Relaxed surfaces of Hf2ZrSi2 (Pmc21)

Miller indices refer to the conventional cell with roughly a = 3.7 Å, b = 7.0 Å, c = 7.0 Å. A slab's termination, or an adsorbate's site, needn't be the most stable one. Unless it was free, the lattice is the bulk crystal's, which may come from another functional.

A (121) slab (16 Hf, 16 Si and 8 Zr atoms), relaxed in r2SCAN with the first 20 atoms held:
40
Lattice="7.9357 0 0 -3.4225 9.5924 0 0 0 23.7798" pbc="T T F"
Hf 3.481 7.058 6.515
Si 6.13 1.715 7.037
Si -0.364 8.818 7.127
Hf 5.621 4.398 7.198
Zr 0.374 0.024 7.452
Hf 0.472 3.19 7.526
Si 2.889 4.613 7.556
Hf 0.706 6.285 7.632
Si -1.963 7.05 7.632
Zr 3.435 1.849 7.892
Hf 1.982 8.998 8.484
Hf 3.879 6.653 9.419
Si 1.315 1.48 9.549
Si 4.427 3.912 9.517
Zr 6.546 2.194 9.79
Hf -1.164 5.377 9.834
Hf -0.945 8.551 9.883
Si 1.177 6.857 10.136
Si 4.29 9.251 10.139
Zr 1.722 4.1 10.247
Hf 3.664 1.69 11.021
Hf 2.171 8.846 11.809
Si -0.367 3.695 11.94
Si 2.712 6.101 11.924
Zr 4.86 4.404 12.171
Hf 5.055 7.61 12.25
Hf 0.796 1.159 12.261
Si 6.023 1.846 12.501
Si -0.493 9.073 12.515
Zr 0.018 6.31 12.751
Hf 2.003 3.846 13.443
Hf 3.887 1.559 14.106
Si 5.77 5.906 14.379
Si 1.03 8.473 14.427
Hf 6.855 0.165 14.512
Hf -0.98 3.363 14.538
Zr 3.103 6.66 14.482
Si 4.273 4.125 14.942
Zr -1.659 8.571 14.901
Si 1.173 1.672 14.983

A (121) slab (16 Hf, 16 Si and 8 Zr atoms), relaxed in r2SCAN with the first 20 atoms held:
40
Lattice="7.9357 0 0 -3.4225 9.5924 0 0 0 23.7798" pbc="T T F"
Si 1.153 1.684 6.287
Si 4.254 4.14 6.33
Zr -1.683 8.579 6.374
Hf -0.993 3.383 6.729
Hf 6.832 0.186 6.751
Zr 3.094 6.676 6.804
Si 5.758 5.917 6.903
Si 1.013 8.483 6.855
Hf 3.86 1.569 7.163
Hf 1.986 3.864 7.836
Zr 0.012 6.32 8.53
Si 6.001 1.879 8.749
Si -0.534 9.077 8.753
Hf 0.767 1.179 9.005
Zr 4.834 4.415 9.099
Hf 5.06 7.598 9.054
Si -0.396 3.701 9.34
Si 2.716 6.133 9.371
Hf 2.168 8.874 9.47
Hf 3.66 1.688 10.247
Zr 1.715 4.12 11.056
Si 1.154 6.884 11.08
Si 4.273 9.272 11.15
Hf -1.186 5.39 11.422
Hf -0.965 8.556 11.403
Zr 6.522 2.206 11.509
Si 1.307 1.511 11.731
Si 4.387 3.927 11.749
Hf 3.861 6.667 11.853
Hf 1.965 9.012 12.783
Zr 3.417 1.861 13.392
Hf 0.693 6.304 13.603
Si 2.871 4.629 13.724
Si -1.981 7.058 13.652
Zr 0.362 0.04 13.828
Hf 0.455 3.203 13.761
Hf 5.6 4.407 14.068
Si -0.376 8.824 14.152
Si 6.113 1.725 14.251
Hf 3.455 7.077 14.755

A (121) slab with F added as an adsorbate (1 F, 16 Hf, 16 Si and 8 Zr atoms), relaxed in r2SCAN with the first 20 atoms held:
41
Lattice="7.9357 0 0 -3.4225 9.5924 0 0 0 23.7798" pbc="T T F"
Si 1.153 1.684 6.287
Si 4.254 4.14 6.33
Zr -1.683 8.579 6.374
Hf -0.993 3.383 6.729
Hf 6.832 0.186 6.751
Zr 3.094 6.676 6.804
Si 5.758 5.917 6.903
Si 1.013 8.483 6.855
Hf 3.86 1.569 7.163
Hf 1.986 3.864 7.836
Zr 0.012 6.32 8.53
Si 6.001 1.879 8.749
Si -0.534 9.077 8.753
Hf 0.767 1.179 9.005
Zr 4.834 4.415 9.099
Hf 5.06 7.598 9.054
Si -0.396 3.701 9.34
Si 2.716 6.133 9.371
Hf 2.168 8.874 9.47
Hf 3.66 1.688 10.247
Zr 1.71 4.124 11.061
Si 1.154 6.887 11.082
Si 4.274 9.278 11.173
Hf -1.19 5.391 11.419
Hf -0.962 8.571 11.392
Zr 6.522 2.217 11.495
Si 1.298 1.514 11.744
Si 4.381 3.926 11.746
Hf 3.86 6.666 11.847
Hf 1.945 9.026 12.744
Zr 3.403 1.854 13.39
Hf 0.71 6.308 13.602
Si -1.945 7.043 13.574
Si 2.863 4.611 13.738
Hf 0.451 3.199 13.774
Zr 0.336 0.026 13.932
Hf 5.577 4.421 14.073
Si -0.365 8.81 14.144
Si 6.084 1.754 14.211
Hf 3.568 7.045 14.819
F 4.252 8.629 15.884

A (121) slab with F added as an adsorbate (1 F, 16 Hf, 16 Si and 8 Zr atoms), relaxed in r2SCAN with the first 20 atoms held:
41
Lattice="7.9357 0 0 -3.4225 9.5924 0 0 0 23.7798" pbc="T T F"
Hf 3.481 7.058 6.515
Si 6.13 1.715 7.037
Si -0.364 8.818 7.127
Hf 5.621 4.398 7.198
Zr 0.374 0.024 7.452
Hf 0.472 3.19 7.526
Si 2.889 4.613 7.556
Hf 0.706 6.285 7.632
Si -1.963 7.05 7.632
Zr 3.435 1.849 7.892
Hf 1.982 8.998 8.484
Hf 3.879 6.653 9.419
Si 1.315 1.48 9.549
Si 4.427 3.912 9.517
Zr 6.546 2.194 9.79
Hf -1.164 5.377 9.834
Hf -0.945 8.551 9.883
Si 1.177 6.857 10.136
Si 4.29 9.251 10.139
Zr 1.722 4.1 10.247
Hf 3.654 1.694 11.026
Hf 2.168 8.853 11.805
Si -0.376 3.698 11.941
Si 2.71 6.114 11.95
Zr 4.846 4.407 12.161
Hf 5.055 7.608 12.24
Hf 0.78 1.163 12.261
Si 6.005 1.854 12.503
Si -0.507 9.078 12.525
Zr 0.036 6.318 12.752
Hf 1.989 3.837 13.432
Hf 3.874 1.549 14.124
Si 5.81 5.874 14.32
Si 0.996 8.451 14.394
Hf 6.832 0.19 14.516
Hf -0.998 3.343 14.546
Zr 3.196 6.707 14.527
Si 4.253 4.131 14.929
Zr -1.726 8.549 14.906
Si 1.173 1.696 14.97
F 4.127 8.303 15.945

A (121) slab with F added as an adsorbate (1 F, 16 Hf, 16 Si and 8 Zr atoms), relaxed in r2SCAN with the first 20 atoms held:
41
Lattice="7.9357 0 0 -3.4225 9.5924 0 0 0 23.7798" pbc="T T F"
Si 1.153 1.684 6.287
Si 4.254 4.14 6.33
Zr -1.683 8.579 6.374
Hf -0.993 3.383 6.729
Hf 6.832 0.186 6.751
Zr 3.094 6.676 6.804
Si 5.758 5.917 6.903
Si 1.013 8.483 6.855
Hf 3.86 1.569 7.163
Hf 1.986 3.864 7.836
Zr 0.012 6.32 8.53
Si 6.001 1.879 8.749
Si -0.534 9.077 8.753
Hf 0.767 1.179 9.005
Zr 4.834 4.415 9.099
Hf 5.06 7.598 9.054
Si -0.396 3.701 9.34
Si 2.716 6.133 9.371
Hf 2.168 8.874 9.47
Hf 3.66 1.688 10.247
Zr 1.718 4.115 11.058
Si 1.152 6.871 11.097
Si 4.278 9.272 11.141
Hf -1.189 5.396 11.424
Hf -0.954 8.548 11.397
Zr 6.53 2.205 11.513
Si 1.327 1.499 11.731
Si 4.4 3.925 11.76
Hf 3.856 6.667 11.838
Hf 1.969 9.024 12.759
Zr 3.431 1.867 13.41
Si -2.001 7.081 13.574
Hf 0.47 3.164 13.738
Si 2.907 4.634 13.708
Hf 0.672 6.27 13.663
Zr 0.378 0.036 13.825
Hf 5.64 4.438 14.094
Si -0.359 8.805 14.148
Si 6.124 1.693 14.242
Hf 3.426 7.089 14.731
F -0.278 4.707 15.099

A (121) slab with F added as an adsorbate (1 F, 16 Hf, 16 Si and 8 Zr atoms), relaxed in r2SCAN with the first 20 atoms held:
41
Lattice="7.9357 0 0 -3.4225 9.5924 0 0 0 23.7798" pbc="T T F"
Si 1.153 1.684 6.287
Si 4.254 4.14 6.33
Zr -1.683 8.579 6.374
Hf -0.993 3.383 6.729
Hf 6.832 0.186 6.751
Zr 3.094 6.676 6.804
Si 5.758 5.917 6.903
Si 1.013 8.483 6.855
Hf 3.86 1.569 7.163
Hf 1.986 3.864 7.836
Zr 0.012 6.32 8.53
Si 6.001 1.879 8.749
Si -0.534 9.077 8.753
Hf 0.767 1.179 9.005
Zr 4.834 4.415 9.099
Hf 5.06 7.598 9.054
Si -0.396 3.701 9.34
Si 2.716 6.133 9.371
Hf 2.168 8.874 9.47
Hf 3.66 1.688 10.247
Zr 1.712 4.126 11.062
Si 1.157 6.89 11.088
Si 4.267 9.269 11.162
Hf -1.189 5.39 11.419
Hf -0.969 8.561 11.398
Zr 6.52 2.211 11.504
Si 1.305 1.513 11.731
Si 4.384 3.925 11.75
Hf 3.871 6.659 11.838
Hf 1.954 9.025 12.779
Zr 3.412 1.861 13.398
Hf 0.692 6.304 13.605
Si -1.972 7.064 13.648
Si 2.868 4.619 13.723
Zr 0.359 0.059 13.836
Hf 0.452 3.207 13.766
Hf 5.599 4.406 14.07
Si -0.378 8.823 14.148
Si 6.101 1.727 14.239
Hf 3.489 7.023 14.897
F 3.36 7.3 16.777

A (120) slab (16 Hf, 16 Si and 8 Zr atoms), relaxed in r2SCAN:
40
Lattice="7.0281 0 0 0 10.1847 0 0 0 23.9054" pbc="T T F"
Si 6.11 0.752 7.473
Si 4.442 5.782 7.488
Zr 5.732 8.124 7.845
Hf 4.816 3.043 7.915
Hf 3.554 0.223 8.245
Hf 6.994 5.302 8.262
Hf 1.171 2.31 8.61
Si 2.627 4.622 8.632
Zr 2.331 7.387 8.571
Si 0.883 9.733 8.573
Si 6.171 3.442 10.108
Si 4.375 8.508 10.078
Zr 5.847 0.62 10.3
Hf 4.688 5.713 10.306
Hf 3.504 2.769 10.642
Hf 0.009 7.845 10.628
Zr 2.254 10.066 11.035
Hf 1.262 4.977 11.066
Si 0.866 2.218 11.331
Si 2.647 7.297 11.329
Si 4.38 0.931 12.575
Si 6.161 6.036 12.577
Hf 4.776 8.356 12.839
Zr 5.768 3.268 12.87
Hf 7.018 0.38 13.263
Hf 3.523 5.489 13.277
Zr 2.332 2.529 13.606
Hf 1.174 7.62 13.599
Si 0.861 4.826 13.827
Si 2.657 9.892 13.797
Hf 4.685 0.839 15.295
Si 4.397 3.601 15.333
Zr 5.845 5.947 15.334
Si 6.141 8.712 15.274
Hf 3.48 8.032 15.643
Hf 0.04 2.926 15.661
Hf 1.302 0.106 15.99
Zr 2.218 5.209 16.061
Si 2.596 2.397 16.433
Si 0.927 7.552 16.417

A (120) slab with F added as an adsorbate (1 F, 16 Hf, 16 Si and 8 Zr atoms), relaxed in r2SCAN with the first 20 atoms held:
41
Lattice="7.0281 0 0 0 10.1847 0 0 0 23.9054" pbc="T T F"
Si 6.11 0.752 6.223
Si 4.442 5.782 6.238
Zr 5.732 8.124 6.595
Hf 4.816 3.043 6.665
Hf 3.554 0.223 6.995
Hf 6.994 5.302 7.012
Zr 2.331 7.387 7.321
Si 0.883 9.733 7.323
Hf 1.171 2.31 7.36
Si 2.627 4.622 7.382
Si 4.375 8.508 8.828
Si 6.171 3.442 8.858
Zr 5.847 0.62 9.05
Hf 4.688 5.713 9.056
Hf 3.504 2.769 9.392
Hf 0.009 7.845 9.378
Hf 1.262 4.977 9.816
Zr 2.254 10.066 9.785
Si 0.866 2.218 10.081
Si 2.647 7.297 10.079
Si 4.376 0.936 11.323
Si 6.159 6.039 11.345
Zr 5.778 3.268 11.608
Hf 4.774 8.359 11.595
Hf 7.016 0.383 12.003
Hf 3.522 5.473 12.009
Hf 1.175 7.62 12.341
Zr 2.323 2.54 12.355
Si 2.651 9.904 12.545
Si 0.866 4.835 12.606
Si 4.39 3.578 13.999
Si 6.158 8.745 13.991
Hf 4.673 0.85 14.052
Zr 5.805 5.946 14.146
Hf 0.019 2.941 14.437
Hf 3.479 8.065 14.407
Hf 1.307 0.124 14.744
Zr 2.316 5.244 14.812
Si 0.899 7.564 15.135
Si 2.571 2.433 15.184
F 4.119 6.461 15.703

A (120) slab with F added as an adsorbate (1 F, 16 Hf, 16 Si and 8 Zr atoms), relaxed in r2SCAN with the first 20 atoms held:
41
Lattice="7.0281 0 0 0 10.1847 0 0 0 23.9054" pbc="T T F"
Si 6.11 0.752 6.223
Si 4.442 5.782 6.238
Zr 5.732 8.124 6.595
Hf 4.816 3.043 6.665
Hf 3.554 0.223 6.995
Hf 6.994 5.302 7.012
Zr 2.331 7.387 7.321
Si 0.883 9.733 7.323
Hf 1.171 2.31 7.36
Si 2.627 4.622 7.382
Si 4.375 8.508 8.828
Si 6.171 3.442 8.858
Zr 5.847 0.62 9.05
Hf 4.688 5.713 9.056
Hf 3.504 2.769 9.392
Hf 0.009 7.845 9.378
Hf 1.262 4.977 9.816
Zr 2.254 10.066 9.785
Si 0.866 2.218 10.081
Si 2.647 7.297 10.079
Si 4.381 0.935 11.343
Si 6.166 6.042 11.323
Zr 5.772 3.27 11.631
Hf 4.764 8.355 11.576
Hf 7.022 0.359 11.983
Hf 3.526 5.49 12.019
Hf 1.185 7.63 12.347
Zr 2.327 2.528 12.355
Si 0.868 4.842 12.576
Si 2.652 9.903 12.574
Si 6.148 8.7 13.937
Si 4.378 3.641 14.045
Hf 4.728 0.845 14.104
Zr 5.857 5.966 14.09
Hf 0.045 2.982 14.425
Hf 3.498 8.061 14.42
Hf 1.21 0.147 14.742
Zr 2.212 5.237 14.819
Si 2.625 2.423 15.16
Si 0.949 7.595 15.168
F 6.432 1.294 15.652

A (102) slab (16 Hf, 16 Si and 8 Zr atoms), relaxed in r2SCAN with the first 20 atoms held:
40
Lattice="7.0291 0 0 0 10.184 0 0 0 23.8867" pbc="T T F"
Si 0.801 2.944 6.214
Si 6.228 8.036 6.214
Hf 6.529 0.636 6.629
Hf 0.5 5.728 6.629
Hf 5.301 3.461 6.971
Hf 1.728 8.553 6.971
Zr 2.943 1.35 7.293
Zr 4.086 6.442 7.293
Si 2.624 4.108 7.38
Si 4.406 9.2 7.38
Si 0.876 0.251 8.793
Si 6.153 5.343 8.793
Hf 0.537 3.023 9.03
Hf 6.492 8.115 9.03
Hf 5.274 0.851 9.423
Hf 1.755 5.943 9.423
Zr 4.057 3.767 9.811
Zr 2.972 8.859 9.811
Si 2.613 1.45 10.05
Si 4.416 6.542 10.05
Si 6.154 2.708 11.324
Si 0.875 7.8 11.324
Hf 0.506 0.381 11.59
Hf 6.523 5.473 11.59
Hf 1.747 3.267 12.002
Hf 5.282 8.359 12.002
Zr 4.091 1.119 12.341
Zr 2.938 6.211 12.341
Si 4.421 3.923 12.572
Si 2.609 9.015 12.572
Si 6.173 0.038 14.04
Hf 6.463 2.798 14.04
Si 0.856 5.13 14.04
Hf 0.566 7.89 14.04
Hf 1.797 0.717 14.402
Hf 5.233 5.809 14.402
Zr 3.048 3.545 14.799
Zr 3.981 8.637 14.799
Si 4.381 1.235 15.164
Si 2.648 6.327 15.164

A (102) slab (16 Hf, 16 Si and 8 Zr atoms), relaxed in r2SCAN with the first 20 atoms held:
40
Lattice="7.0291 0 0 0 10.184 0 0 0 23.8867" pbc="T T F"
Si 4.378 1.208 6.219
Si 2.651 6.3 6.219
Zr 3.02 3.51 6.582
Zr 4.009 8.602 6.582
Hf 1.793 0.669 6.962
Hf 5.236 5.761 6.962
Hf 6.476 2.768 7.341
Hf 0.553 7.86 7.341
Si 6.171 0.016 7.374
Si 0.858 5.108 7.374
Si 4.416 3.875 8.793
Si 2.613 8.967 8.793
Zr 4.057 1.1 9.033
Zr 2.972 6.192 9.033
Hf 1.755 3.277 9.42
Hf 5.274 8.369 9.42
Hf 0.537 0.356 9.814
Hf 6.492 5.448 9.814
Si 6.153 2.676 10.05
Si 0.876 7.768 10.05
Si 2.619 1.419 11.333
Si 4.41 6.511 11.333
Zr 4.018 3.746 11.59
Zr 3.011 8.838 11.59
Hf 5.267 0.854 12
Hf 1.762 5.946 12
Hf 0.568 3.001 12.345
Hf 6.461 8.094 12.345
Si 0.893 0.196 12.553
Si 6.136 5.288 12.553
Si 2.621 4.083 14.036
Si 4.408 9.175 14.036
Zr 2.93 1.317 14.09
Zr 4.099 6.409 14.09
Hf 5.303 3.412 14.391
Hf 1.726 8.504 14.391
Hf 6.566 0.593 14.742
Hf 0.463 5.685 14.742
Si 0.801 2.913 15.167
Si 6.229 8.005 15.167

A (102) slab with F added as an adsorbate (1 F, 16 Hf, 16 Si and 8 Zr atoms), relaxed in r2SCAN with the first 20 atoms held:
41
Lattice="7.0291 0 0 0 10.184 0 0 0 23.8867" pbc="T T F"
Si 0.801 2.944 6.214
Si 6.228 8.036 6.214
Hf 6.529 0.636 6.629
Hf 0.5 5.728 6.629
Hf 5.301 3.461 6.971
Hf 1.728 8.553 6.971
Zr 2.943 1.35 7.293
Zr 4.086 6.442 7.293
Si 2.624 4.108 7.38
Si 4.406 9.2 7.38
Si 0.876 0.251 8.793
Si 6.153 5.343 8.793
Hf 0.537 3.023 9.03
Hf 6.492 8.115 9.03
Hf 5.274 0.851 9.423
Hf 1.755 5.943 9.423
Zr 4.057 3.767 9.811
Zr 2.972 8.859 9.811
Si 2.613 1.45 10.05
Si 4.416 6.542 10.05
Si 6.155 2.705 11.345
Si 0.88 7.795 11.321
Hf 0.508 0.378 11.598
Hf 6.513 5.475 11.577
Hf 1.749 3.285 11.983
Hf 5.285 8.36 11.992
Zr 4.085 1.119 12.336
Zr 2.949 6.2 12.342
Si 4.417 3.915 12.596
Si 2.616 9 12.568
Si 0.864 5.149 13.959
Hf 0.578 7.877 14.045
Si 6.146 10.182 13.998
Hf 6.499 2.793 14.109
Hf 1.794 0.672 14.411
Hf 5.253 5.787 14.432
Zr 2.96 3.509 14.791
Zr 3.972 8.614 14.806
Si 4.393 1.215 15.138
Si 2.674 6.288 15.165
F 1.082 2.299 15.656

A (102) slab with F added as an adsorbate (1 F, 16 Hf, 16 Si and 8 Zr atoms), relaxed in r2SCAN with the first 20 atoms held:
41
Lattice="7.0291 0 0 0 10.184 0 0 0 23.8867" pbc="T T F"
Si 4.378 1.208 6.219
Si 2.651 6.3 6.219
Zr 3.02 3.51 6.582
Zr 4.009 8.602 6.582
Hf 1.793 0.669 6.962
Hf 5.236 5.761 6.962
Hf 6.476 2.768 7.341
Hf 0.553 7.86 7.341
Si 6.171 0.016 7.374
Si 0.858 5.108 7.374
Si 4.416 3.875 8.793
Si 2.613 8.967 8.793
Zr 4.057 1.1 9.033
Zr 2.972 6.192 9.033
Hf 1.755 3.277 9.42
Hf 5.274 8.369 9.42
Hf 0.537 0.356 9.814
Hf 6.492 5.448 9.814
Si 6.153 2.676 10.05
Si 0.876 7.768 10.05
Si 2.62 1.424 11.349
Si 4.413 6.518 11.331
Zr 4.018 3.748 11.601
Zr 2.999 8.838 11.577
Hf 5.269 0.836 11.974
Hf 1.764 5.951 11.99
Hf 0.563 3.001 12.342
Hf 6.47 8.103 12.342
Si 0.886 0.206 12.578
Si 6.14 5.303 12.55
Si 4.412 9.16 13.948
Si 2.608 4.12 14.011
Zr 2.969 1.316 14.141
Zr 4.109 6.426 14.097
Hf 5.306 3.458 14.409
Hf 1.74 8.531 14.418
Hf 0.451 5.708 14.746
Hf 6.478 0.631 14.75
Si 0.842 2.938 15.138
Si 6.244 8.045 15.169
F 4.738 1.787 15.68
